Relaxed surfaces of Ti3B4Zn (P-6m2)

Miller indices refer to the conventional cell with roughly a = 3.0 Å, c = 10.4 Å. A slab's termination, or an adsorbate's site, needn't be the most stable one. Unless it was free, the lattice is the bulk crystal's, which may come from another functional.

A (0001) slab (4 B, 3 Ti and 1 Zn atoms), relaxed in r2SCAN with the first 3 atoms held:
8
Lattice="3.0132 0 0 -1.5066 2.6095 0 0 0 23.2912" pbc="T T F"
Ti 0 0 10.522
B 0 1.74 12.144
B 1.507 0.87 12.155
Ti 0 0 7.358
B 1.507 0.87 8.899
B 0 1.74 8.894
Ti 0 0 13.712
Zn 0 1.74 15.841

A (0001) slab with CO added as an adsorbate (12 B, 1 C, 1 O, 9 Ti and 3 Zn atoms), relaxed in r2SCAN with the first 12 atoms held:
26
Lattice="0 5.2191 0 -4.5199 2.6095 0 0 0 23.2912" pbc="T T F"
Zn -3.013 1.74 6.2
Zn 0 1.74 6.2
Zn -1.507 4.349 6.2
Ti 0 0 8.329
Ti -1.507 2.61 8.329
Ti -3.013 5.219 8.329
B -1.507 0.87 9.886
B -3.013 1.74 9.897
B 0 1.74 9.897
B -3.013 3.479 9.886
B 0 3.479 9.886
B -1.507 4.349 9.897
Ti -0.002 0.006 11.53
Ti -1.508 2.609 11.52
Ti -3.009 5.214 11.53
B -4.519 6.089 13.089
B -3.018 6.956 13.137
B -1.512 0.876 13.166
B -3.01 3.471 13.166
B -1.502 4.347 13.164
B -4.519 4.354 13.163
Ti -3.047 5.249 14.7
Ti -4.511 7.784 14.7
Ti -1.446 2.644 14.791
C -0.066 3.441 15.967
O -3.437 6.714 16.178

A (0001) slab (12 B, 9 Ti and 3 Zn atoms), relaxed in HSE06+D4 with the first 12 atoms held:
24
Lattice="0 5.2191 0 -4.5199 2.6095 0 0 0 23.2912" pbc="T T F"
Zn -3.013 1.74 6.2
Zn 0 1.74 6.2
Zn -1.507 4.349 6.2
Ti 0 0 8.329
Ti -1.507 2.61 8.329
Ti -3.013 5.219 8.329
B -1.507 0.87 9.886
B -3.013 1.74 9.897
B 0 1.74 9.897
B -3.013 3.479 9.886
B 0 3.479 9.886
B -1.507 4.349 9.897
Ti 0 0 11.485
Ti -1.507 2.61 11.485
Ti -3.013 5.219 11.485
B -1.507 0.87 13.078
B -3.013 1.74 13.086
B 0 1.74 13.086
B -3.013 3.479 13.078
B 0 3.479 13.078
B -1.507 4.349 13.086
Ti 0 0 14.597
Ti -1.507 2.61 14.597
Ti -3.013 5.219 14.597

A (0001) slab with CO added as an adsorbate (12 B, 1 C, 1 O, 9 Ti and 3 Zn atoms), relaxed in HSE06+D4 with the first 12 atoms held:
26
Lattice="0 5.2191 0 -4.5199 2.6095 0 0 0 23.2912" pbc="T T F"
Zn -3.013 1.74 6.2
Zn 0 1.74 6.2
Zn -1.507 4.349 6.2
Ti 0 0 8.329
Ti -1.507 2.61 8.329
Ti -3.013 5.219 8.329
B -1.507 0.87 9.886
B -3.013 1.74 9.897
B 0 1.74 9.897
B -3.013 3.479 9.886
B 0 3.479 9.886
B -1.507 4.349 9.897
Ti -0.001 0.007 11.491
Ti -1.508 2.608 11.483
Ti -3.008 5.214 11.491
B -4.519 6.089 12.996
B -1.515 0.875 13.087
B -3.013 3.47 13.087
B -1.5 4.347 13.091
B -4.518 4.356 13.09
B -3.021 6.954 13.064
Ti -3.056 5.256 14.596
Ti -4.509 7.773 14.596
Ti -1.446 2.645 14.673
C -0.075 3.436 15.827
O -3.457 6.703 16.063
